Relaxed structures from a DFT study of interstitial K at the Frank partial of interstitial type in Si (Fd-3m)

They can include metastable forms and reference structures, such as a clean host or a free molecule. Learned potentials proposed many of the starting structures, and made any amorphous part.

The defect in the dipole's cell (KSi624, charge +1), relaxed in r2SCAN:
625
Lattice="20.0514 -20.3168 -0.0005 20.2121 20.3168 -0.0013 0 0 15.3992" pbc="T T T"
Si 25.354 -12.407 0.019
Si 18.641 -9.766 0.016
Si 14.144 -9.12 0.001
Si 20.889 -9.029 0.037
Si 14.148 -6.74 0.041
Si 25.529 6.86 0.019
Si 18.8 9.023 0.036
Si 21.045 9.781 0.014
Si 14.342 12.385 0.021
Si 25.369 -10.067 0.057
Si 27.656 -9.551 0.103
Si 27.655 -7.175 0.12
Si 20.908 -6.682 0.077
Si 29.928 -6.623 0.131
Si 23.185 -6.02 0.098
Si 16.382 -5.884 0.065
Si 23.209 -3.656 0.131
Si 16.391 -3.509 0.116
Si 11.803 -2.803 0.118
Si 18.668 -2.734 0.126
Si 21.032 2.757 0.121
Si 16.454 3.602 0.136
Si 23.301 3.558 0.107
Si 27.717 4.287 0.058
Si 23.316 5.942 0.058
Si 16.498 5.977 0.097
Si 9.779 6.549 0.131
Si 18.775 6.672 0.074
Si 12.045 7.124 0.118
Si 12.045 9.501 0.102
Si 14.326 10.043 0.058
Si 29.949 -4.243 0.177
Si 25.522 -2.999 0.167
Si 18.714 -0.363 0.189
Si 20.989 0.384 0.187
Si 14.168 2.89 0.165
Si 9.757 4.155 0.175
Si 25.396 -0.564 0.257
Si 14.178 0.472 0.278
Si 11.915 -0.293 0.425
Si 27.61 -1.206 0.52
K 28.34 1.574 0.746
Si 8.293 -1.329 1.47
Si 31.407 1.333 1.485
Si 6.006 -1.129 1.595
Si 33.688 1.131 1.614
Si 35.842 -1.955 1.743
Si 33.727 -1.134 1.672
Si 5.946 1.131 1.652
Si 3.835 1.958 1.738
Si 37.799 1.979 1.735
Si 22.078 18.358 1.731
Si 19.735 -19.145 1.751
Si 17.552 -15.996 1.836
Si 6.384 -4.748 1.84
Si 8.504 -3.621 1.839
Si 31.167 3.664 1.817
Si 33.298 4.794 1.827
Si 22.126 16.019 1.835
Si 19.93 19.162 1.751
Si 24.113 -16.062 1.869
Si 19.747 -15.207 1.854
Si 26.44 -13.26 1.944
Si 13.086 -13.189 1.866
Si 19.747 -12.878 1.897
Si 15.271 -12.224 1.889
Si 21.981 -12.157 1.919
Si 15.276 -9.864 1.925
Si 10.819 -9.533 1.892
Si 17.505 -9.016 1.946
Si 10.859 -7.162 1.888
Si 33.34 -4.758 1.906
Si 35.629 -4.256 1.872
Si 6.358 4.734 1.898
Si 28.856 7.295 1.888
Si 22.193 9.048 1.943
Si 28.889 9.659 1.896
Si 24.414 9.924 1.925
Si 17.707 12.153 1.919
Si 24.426 12.277 1.885
Si 19.938 12.889 1.896
Si 13.259 13.234 1.949
Si 26.612 13.246 1.864
Si 19.934 15.22 1.854
Si 28.743 -10.463 2.033
Si 22 -9.826 1.96
Si 24.276 -9.214 1.986
Si 31.014 -7.539 2.046
Si 24.292 -6.858 2.023
Si 17.521 -6.653 1.987
Si 12.985 -6.013 1.97
Si 19.784 -5.884 2.006
Si 12.971 -3.582 2.034
Si 19.818 -3.518 2.046
Si 15.234 -2.731 2.048
Si 24.458 2.775 2.031
Si 19.884 3.535 2.045
Si 19.915 5.899 2.004
Si 13.112 6.195 2.046
Si 26.687 6.214 1.981
Si 22.173 6.687 1.986
Si 15.391 6.82 2.02
Si 8.694 7.479 2.042
Si 15.414 9.182 1.985
Si 17.687 9.817 1.959
Si 10.962 10.408 2.032
Si 26.576 -6.276 2.06
Si 26.612 -3.883 2.108
Si 22.109 -2.794 2.062
Si 22.129 -0.408 2.117
Si 17.575 0.423 2.121
Si 17.598 2.799 2.064
Si 10.793 3.151 2.135
Si 13.073 3.792 2.081
Si 26.646 3.808 2.122
Si 28.922 -3.384 2.213
Si 15.308 -0.339 2.175
Si 24.402 0.355 2.179
Si 10.877 0.717 2.425
Si 28.854 -1.029 2.595
Si 8.822 -0.062 3.334
Si 30.862 0.043 3.346
Si 5.027 -1.915 3.542
Si 32.542 -1.612 3.599
Si 2.871 -1.15 3.646
Si 7.146 1.599 3.572
Si 34.643 1.944 3.563
Si 20.746 -18.342 3.681
Si 36.833 -1.145 3.669
Si 2.834 1.16 3.663
Si 36.797 1.169 3.652
Si 34.497 4.237 3.747
Si 18.921 18.357 3.681
Si 20.823 -16.002 3.775
Si 23.041 -15.268 3.797
Si 16.457 -15.225 3.764
Si 23.073 -12.957 3.841
Si 16.431 -12.903 3.809
Si 18.643 -12.1 3.827
Si 11.959 -10.211 3.815
Si 7.571 -7.665 3.8
Si 9.71 -6.515 3.804
Si 5.178 -4.202 3.756
Si 9.727 -4.13 3.789
Si 32.26 -3.905 3.83
Si 7.443 3.88 3.82
Si 29.97 4.195 3.778
Si 29.991 6.591 3.794
Si 32.129 7.741 3.792
Si 27.738 10.294 3.824
Si 21.05 12.121 3.825
Si 23.258 12.94 3.808
Si 16.617 12.953 3.842
Si 16.646 15.267 3.801
Si 23.222 15.259 3.766
Si 18.857 16.015 3.775
Si 25.354 -12.408 3.871
Si 25.37 -10.069 3.91
Si 18.648 -9.76 3.868
Si 14.121 -9.153 3.852
Si 20.896 -9.017 3.889
Si 14.137 -6.762 3.891
Si 20.921 -6.666 3.928
Si 23.2 -5.987 3.949
Si 16.373 -5.895 3.916
Si 23.329 5.934 3.912
Si 16.498 5.976 3.948
Si 18.774 6.671 3.926
Si 25.536 6.882 3.924
Si 18.8 9.022 3.887
Si 25.566 9.256 3.869
Si 21.044 9.781 3.866
Si 14.326 10.042 3.91
Si 14.343 12.384 3.875
Si 27.658 -9.556 3.959
Si 27.661 -7.182 3.982
Si 29.942 -6.66 4.013
Si 23.241 -3.611 3.987
Si 16.387 -3.516 3.966
Si 25.528 -2.918 4.02
Si 11.802 -2.803 3.97
Si 18.665 -2.739 3.976
Si 18.715 -0.366 4.037
Si 20.991 0.379 4.037
Si 21.037 2.754 3.972
Si 14.168 2.889 4.015
Si 27.906 2.856 3.951
Si 23.313 3.545 3.964
Si 16.454 3.602 3.987
Si 9.757 4.155 4.026
Si 9.779 6.548 3.982
Si 12.045 7.124 3.969
Si 12.045 9.501 3.956
Si 29.976 -4.298 4.094
Si 25.521 -0.491 4.124
Si 14.178 0.471 4.127
Si 11.915 -0.293 4.275
Si 27.785 0.245 4.277
Si 8.292 -1.327 5.321
Si 31.376 1.343 5.331
Si 6.005 -1.127 5.444
Si 33.737 -1.12 5.524
Si 5.944 1.133 5.502
Si 33.664 1.143 5.461
Si 19.734 -19.143 5.603
Si 35.844 -1.952 5.598
Si 3.832 1.957 5.59
Si 37.799 1.982 5.588
Si 22.076 18.363 5.581
Si 19.927 19.164 5.603
Si 24.113 -16.062 5.719
Si 17.551 -15.993 5.684
Si 19.747 -15.204 5.703
Si 13.079 -13.2 5.714
Si 19.752 -12.873 5.747
Si 15.263 -12.226 5.736
Si 10.812 -9.558 5.739
Si 10.858 -7.179 5.736
Si 6.381 -4.744 5.693
Si 35.631 -4.254 5.725
Si 8.502 -3.619 5.691
Si 31.183 3.649 5.68
Si 6.358 4.733 5.748
Si 33.299 4.788 5.684
Si 28.841 7.232 5.732
Si 28.889 9.614 5.736
Si 24.422 12.285 5.744
Si 19.937 12.891 5.745
Si 26.609 13.251 5.718
Si 19.935 15.221 5.704
Si 22.123 16.025 5.682
Si 26.441 -13.261 5.795
Si 21.987 -12.149 5.769
Si 15.274 -9.869 5.774
Si 22.009 -9.815 5.81
Si 24.286 -9.195 5.835
Si 17.502 -9.017 5.795
Si 17.52 -6.656 5.837
Si 12.981 -6.023 5.819
Si 33.342 -4.749 5.757
Si 26.72 6.07 5.806
Si 22.176 6.68 5.835
Si 22.193 9.045 5.794
Si 15.414 9.181 5.835
Si 17.686 9.817 5.809
Si 24.408 9.934 5.787
Si 17.707 12.152 5.769
Si 13.259 13.24 5.801
Si 28.745 -10.466 5.886
Si 31.019 -7.553 5.918
Si 24.309 -6.832 5.87
Si 26.592 -6.225 5.899
Si 19.783 -5.885 5.856
Si 26.629 -3.816 5.936
Si 12.97 -3.588 5.883
Si 19.815 -3.521 5.897
Si 22.103 -2.794 5.914
Si 15.232 -2.735 5.898
Si 24.47 2.747 5.888
Si 17.599 2.797 5.914
Si 19.886 3.532 5.895
Si 26.723 3.617 5.874
Si 13.073 3.79 5.93
Si 19.917 5.897 5.854
Si 13.113 6.192 5.896
Si 15.39 6.819 5.87
Si 8.695 7.477 5.894
Si 10.966 10.398 5.895
Si 28.91 -3.189 5.99
Si 22.128 -0.416 5.968
Si 15.308 -0.341 6.024
Si 24.395 0.347 6.018
Si 17.575 0.421 5.97
Si 10.793 3.15 5.984
Si 28.823 -0.738 6.294
Si 10.877 0.717 6.275
Si 8.822 -0.06 7.183
Si 30.861 0.073 7.201
Si 5.025 -1.91 7.392
Si 32.533 -1.594 7.441
Si 7.145 1.599 7.421
Si 34.637 1.939 7.409
Si 20.743 -18.34 7.534
Si 2.868 -1.149 7.498
Si 36.834 -1.142 7.522
Si 2.83 1.161 7.515
Si 36.793 1.171 7.502
Si 18.921 18.358 7.534
Si 20.823 -15.999 7.624
Si 23.042 -15.265 7.646
Si 16.459 -15.225 7.615
Si 9.709 -6.525 7.649
Si 5.174 -4.196 7.605
Si 9.727 -4.137 7.636
Si 29.961 4.177 7.627
Si 34.502 4.232 7.601
Si 29.988 6.571 7.646
Si 32.123 7.732 7.641
Si 27.784 12.634 7.641
Si 16.651 15.267 7.65
Si 23.216 15.272 7.615
Si 18.861 16.015 7.625
Si 23.077 -12.953 7.69
Si 16.428 -12.903 7.656
Si 25.357 -12.401 7.719
Si 18.642 -12.099 7.674
Si 11.957 -10.22 7.664
Si 18.649 -9.759 7.716
Si 14.118 -9.157 7.701
Si 20.898 -9.014 7.737
Si 14.136 -6.766 7.74
Si 32.252 -3.884 7.672
Si 7.443 3.88 7.67
Si 25.564 6.802 7.731
Si 18.798 9.022 7.736
Si 25.58 9.201 7.696
Si 21.041 9.781 7.713
Si 27.74 10.27 7.66
Si 21.047 12.123 7.674
Si 14.345 12.386 7.724
Si 16.62 12.953 7.693
Si 23.248 12.957 7.655
Si 25.374 -10.059 7.757
Si 27.66 -9.539 7.803
Si 27.659 -7.157 7.82
Si 20.924 -6.663 7.777
Si 29.924 -6.584 7.835
Si 23.204 -5.979 7.797
Si 16.372 -5.897 7.765
Si 23.247 -3.603 7.836
Si 16.385 -3.518 7.815
Si 11.802 -2.806 7.818
Si 18.664 -2.74 7.825
Si 21.041 2.75 7.822
Si 27.897 2.83 7.814
Si 23.319 3.536 7.809
Si 16.454 3.6 7.836
Si 23.332 5.919 7.758
Si 16.497 5.975 7.797
Si 9.78 6.545 7.832
Si 18.773 6.671 7.774
Si 12.047 7.114 7.821
Si 12.05 9.487 7.807
Si 14.328 10.042 7.759
Si 29.942 -4.181 7.883
Si 25.534 -2.898 7.866
Si 18.714 -0.368 7.887
Si 20.989 0.376 7.885
Si 14.168 2.888 7.864
Si 9.757 4.153 7.876
Si 25.521 -0.472 7.972
Si 14.177 0.47 7.976
Si 11.915 -0.295 8.124
Si 27.776 0.298 8.136
Si 8.293 -1.328 9.168
Si 31.372 1.354 9.19
Si 6.006 -1.127 9.294
Si 33.66 1.147 9.315
Si 35.833 -1.948 9.446
Si 33.722 -1.116 9.375
Si 5.946 1.133 9.352
Si 3.834 1.958 9.438
Si 37.79 1.982 9.442
Si 22.076 18.363 9.434
Si 19.727 -19.142 9.456
Si 17.552 -15.993 9.535
Si 6.382 -4.745 9.535
Si 8.503 -3.619 9.536
Si 31.185 3.658 9.528
Si 33.302 4.792 9.536
Si 22.122 16.026 9.537
Si 19.928 19.165 9.455
Si 24.113 -16.061 9.568
Si 19.749 -15.203 9.553
Si 26.441 -13.26 9.643
Si 13.08 -13.198 9.562
Si 19.752 -12.873 9.594
Si 15.264 -12.225 9.584
Si 21.987 -12.149 9.617
Si 15.274 -9.868 9.622
Si 10.811 -9.557 9.586
Si 17.503 -9.016 9.644
Si 10.857 -7.179 9.583
Si 33.341 -4.745 9.594
Si 35.631 -4.251 9.568
Si 6.358 4.735 9.597
Si 28.84 7.234 9.579
Si 22.193 9.045 9.637
Si 28.888 9.614 9.582
Si 24.408 9.933 9.599
Si 17.707 12.153 9.62
Si 24.422 12.284 9.571
Si 19.937 12.891 9.596
Si 13.258 13.244 9.644
Si 26.609 13.25 9.556
Si 19.934 15.222 9.555
Si 28.744 -10.461 9.729
Si 22.01 -9.814 9.658
Si 24.286 -9.193 9.683
Si 31.014 -7.537 9.728
Si 24.309 -6.83 9.719
Si 17.521 -6.655 9.685
Si 26.591 -6.221 9.746
Si 12.981 -6.023 9.667
Si 19.784 -5.884 9.704
Si 12.969 -3.588 9.732
Si 19.816 -3.521 9.746
Si 15.231 -2.735 9.746
Si 24.471 2.75 9.744
Si 19.885 3.532 9.74
Si 26.727 3.617 9.733
Si 19.916 5.896 9.699
Si 26.721 6.069 9.661
Si 13.113 6.19 9.748
Si 22.175 6.68 9.675
Si 15.391 6.819 9.719
Si 8.695 7.48 9.74
Si 15.415 9.181 9.685
Si 17.686 9.817 9.66
Si 10.963 10.408 9.724
Si 26.627 -3.812 9.78
Si 28.906 -3.176 9.841
Si 22.104 -2.793 9.763
Si 22.125 -0.415 9.818
Si 17.573 0.421 9.819
Si 17.598 2.796 9.762
Si 10.793 3.15 9.834
Si 13.073 3.788 9.782
Si 15.307 -0.342 9.873
Si 24.389 0.35 9.866
Si 10.877 0.716 10.124
Si 28.806 -0.724 10.152
Si 8.823 -0.063 11.032
Si 30.847 0.081 11.057
Si 5.028 -1.915 11.241
Si 32.515 -1.594 11.291
Si 2.873 -1.15 11.348
Si 7.147 1.599 11.271
Si 34.621 1.941 11.27
Si 20.747 -18.341 11.381
Si 36.828 -1.143 11.37
Si 2.834 1.16 11.363
Si 36.78 1.171 11.357
Si 18.916 18.358 11.384
Si 20.824 -16.001 11.474
Si 23.042 -15.266 11.496
Si 16.461 -15.225 11.465
Si 23.074 -12.955 11.539
Si 16.433 -12.902 11.503
Si 18.645 -12.099 11.522
Si 11.959 -10.211 11.512
Si 14.121 -9.153 11.549
Si 7.571 -7.666 11.486
Si 9.709 -6.515 11.495
Si 5.179 -4.202 11.454
Si 9.727 -4.13 11.483
Si 32.261 -3.892 11.514
Si 7.443 3.881 11.519
Si 29.966 4.196 11.472
Si 34.503 4.237 11.453
Si 29.991 6.591 11.496
Si 25.534 6.883 11.531
Si 32.128 7.742 11.489
Si 25.565 9.255 11.521
Si 27.738 10.293 11.498
Si 21.05 12.121 11.522
Si 23.258 12.941 11.5
Si 16.616 12.955 11.542
Si 16.643 15.269 11.499
Si 23.222 15.26 11.463
Si 18.855 16.015 11.476
Si 25.354 -12.405 11.568
Si 25.371 -10.065 11.605
Si 18.65 -9.759 11.564
Si 27.657 -9.548 11.65
Si 20.898 -9.015 11.586
Si 14.137 -6.762 11.589
Si 20.922 -6.665 11.625
Si 23.202 -5.984 11.647
Si 16.372 -5.895 11.613
Si 23.327 5.935 11.603
Si 16.498 5.976 11.646
Si 18.774 6.671 11.622
Si 18.8 9.022 11.585
Si 12.045 9.502 11.65
Si 21.044 9.781 11.56
Si 14.326 10.044 11.607
Si 14.341 12.386 11.569
Si 27.657 -7.171 11.661
Si 29.931 -6.63 11.66
Si 29.966 -4.256 11.678
Si 23.243 -3.609 11.685
Si 16.385 -3.516 11.664
Si 25.53 -2.912 11.715
Si 11.802 -2.803 11.667
Si 18.663 -2.739 11.673
Si 18.71 -0.367 11.736
Si 20.984 0.379 11.733
Si 21.035 2.754 11.67
Si 27.91 2.838 11.674
Si 14.169 2.888 11.715
Si 23.31 3.546 11.652
Si 16.454 3.601 11.685
Si 9.757 4.155 11.724
Si 9.779 6.549 11.68
Si 12.045 7.125 11.667
Si 25.507 -0.487 11.816
Si 14.178 0.47 11.827
Si 11.916 -0.293 11.974
Si 27.753 0.272 12.013
Si 8.294 -1.329 13.019
Si 6.007 -1.129 13.144
Si 31.335 1.352 13.064
Si 33.714 -1.119 13.22
Si 5.946 1.131 13.201
Si 33.632 1.146 13.172
Si 19.734 -19.145 13.302
Si 35.828 -1.947 13.295
Si 3.835 1.958 13.288
Si 37.798 1.98 13.285
Si 22.079 18.358 13.281
Si 19.931 19.162 13.301
Si 24.113 -16.062 13.418
Si 17.553 -15.995 13.385
Si 19.748 -15.205 13.403
Si 13.091 -13.184 13.407
Si 19.749 -12.875 13.445
Si 15.274 -12.221 13.43
Si 10.816 -9.536 13.432
Si 10.858 -7.164 13.43
Si 33.334 -4.753 13.446
Si 6.384 -4.748 13.388
Si 35.623 -4.25 13.421
Si 8.504 -3.621 13.387
Si 31.178 3.681 13.377
Si 6.358 4.734 13.447
Si 33.306 4.8 13.386
Si 28.847 7.284 13.42
Si 28.886 9.651 13.423
Si 24.426 12.279 13.429
Si 19.938 12.889 13.444
Si 26.612 13.246 13.409
Si 19.934 15.22 13.403
Si 22.126 16.019 13.383
Si 26.44 -13.26 13.492
Si 21.985 -12.153 13.467
Si 15.278 -9.862 13.47
Si 22.006 -9.819 13.508
Si 24.283 -9.203 13.532
Si 17.506 -9.015 13.492
Si 17.521 -6.653 13.534
Si 12.984 -6.015 13.517
Si 26.653 3.764 13.459
Si 19.915 5.899 13.55
Si 26.681 6.184 13.463
Si 22.172 6.687 13.524
Si 22.193 9.049 13.488
Si 15.414 9.182 13.533
Si 17.687 9.817 13.508
Si 24.412 9.928 13.458
Si 17.708 12.152 13.468
Si 13.256 13.238 13.494
Si 28.742 -10.462 13.579
Si 31.01 -7.534 13.584
Si 24.304 -6.843 13.566
Si 26.59 -6.246 13.591
Si 19.783 -5.885 13.553
Si 26.643 -3.845 13.612
Si 12.971 -3.583 13.582
Si 19.813 -3.52 13.594
Si 28.958 -3.299 13.625
Si 22.102 -2.796 13.611
Si 15.233 -2.732 13.597
Si 17.597 2.798 13.613
Si 24.453 2.771 13.593
Si 19.883 3.535 13.591
Si 13.073 3.792 13.63
Si 13.112 6.195 13.595
Si 15.391 6.82 13.568
Si 8.694 7.479 13.59
Si 10.961 10.411 13.579
Si 22.117 -0.412 13.667
Si 15.308 -0.339 13.724
Si 17.574 0.423 13.67
Si 24.381 0.355 13.695
Si 10.793 3.151 13.684
Si 28.833 -0.918 13.946
Si 10.877 0.717 13.974
Si 8.823 -0.063 14.883
Si 30.84 0.013 14.9
Si 5.028 -1.916 15.091
Si 32.531 -1.625 15.144
Si 7.147 1.598 15.121
Si 34.637 1.94 15.103
Si 20.748 -18.342 15.23
Si 2.872 -1.152 15.196
Si 36.832 -1.145 15.216
Si 2.835 1.159 15.212
Si 36.794 1.169 15.199
Si 18.92 18.356 15.23
Si 20.824 -16.002 15.324
Si 23.042 -15.267 15.346
Si 16.46 -15.227 15.316
Si 7.572 -7.671 15.342
Si 9.71 -6.519 15.349
Si 5.179 -4.203 15.304
Si 9.728 -4.132 15.336
Si 34.503 4.233 15.3
Si 30.069 4.458 15.313
Si 30.072 6.782 15.344
Si 32.197 7.84 15.338
Si 16.645 15.268 15.347
Si 23.222 15.259 15.314
Si 18.857 16.013 15.324
Si 23.073 -12.956 15.39
Si 16.426 -12.906 15.356
Si 18.639 -12.105 15.374
Si 11.986 -10.143 15.362
Si 32.253 -3.914 15.377
Si 7.443 3.88 15.369
Si 25.566 9.242 15.392
Si 27.74 10.285 15.36
Si 21.05 12.121 15.373
Si 23.258 12.94 15.354
Si 16.617 12.953 15.39
